Relaxed surfaces of Re3H (P-31m)

Miller indices refer to the conventional cell with roughly a = 4.9 Å, c = 4.5 Å. A slab's termination, or an adsorbate's site, needn't be the most stable one. Unless it was free, the lattice is the bulk crystal's, which may come from another functional.

A (0001) slab (12 H and 36 Re atoms), relaxed in r2SCAN:
48
Lattice="4.8706 0 0 0 8.4361 0 0 0 27.9117" pbc="T T F"
H 4.863 2.796 7.463
H 4.863 5.64 7.463
Re 1.659 2.812 8.444
Re 4.002 4.218 8.409
Re 1.659 5.625 8.444
Re 1.65 0 8.482
Re 4.046 1.371 8.451
Re 4.046 7.065 8.451
Re 3.27 0 10.53
Re 0.807 1.39 10.501
Re 3.239 2.827 10.506
Re 0.832 4.218 10.48
Re 3.239 5.609 10.506
Re 0.807 7.046 10.501
H 2.442 1.41 11.722
H 4.866 2.818 11.704
H 4.866 5.618 11.704
H 2.442 7.026 11.722
Re 1.601 0 12.911
Re 4.072 1.387 12.914
Re 1.636 2.833 12.903
Re 4.035 4.218 12.908
Re 1.636 5.603 12.903
Re 4.072 7.049 12.914
Re 3.271 0 15.004
Re 0.8 1.385 15.009
Re 3.234 2.831 14.998
Re 0.834 4.218 15.001
Re 3.234 5.605 14.998
Re 0.8 7.051 15.009
H 2.44 1.4 16.208
H 4.864 2.808 16.19
H 4.864 5.628 16.19
H 2.44 7.036 16.208
Re 1.603 0 17.432
Re 4.067 1.391 17.406
Re 1.628 2.828 17.41
Re 4.036 4.218 17.381
Re 1.628 5.608 17.41
Re 4.067 7.045 17.406
Re 0.785 4.218 19.43
Re 3.304 0 19.503
Re 0.776 1.407 19.468
Re 3.259 2.847 19.461
Re 3.259 5.589 19.461
Re 0.776 7.03 19.468
H 2.443 1.422 20.448
H 2.443 7.014 20.448

A (0001) slab (6 H and 18 Re atoms), relaxed in r2SCAN with the first 8 atoms held:
24
Lattice="4.8706 0 0 -2.4353 4.2181 0 0 0 26.7402" pbc="T T F"
H 2.435 1.406 11.724
H 0 2.812 11.724
Re 1.597 0 12.895
Re -0.799 1.383 12.895
Re 1.637 2.835 12.895
Re 3.273 0 15.016
Re 0.799 1.383 15.016
Re -1.637 2.835 15.016
H 2.435 1.406 7.43
H 0 2.812 7.43
Re 1.588 0 8.427
Re -0.794 1.375 8.427
Re 1.641 2.843 8.427
Re 3.261 0 10.497
Re 0.805 1.394 10.497
Re -1.63 2.824 10.497
H 2.435 1.406 16.23
H 0 2.812 16.23
Re 1.6 0 17.408
Re -0.8 1.386 17.408
Re 1.635 2.832 17.408
Re 3.247 0 19.458
Re 0.812 1.406 19.458
Re -1.624 2.812 19.458
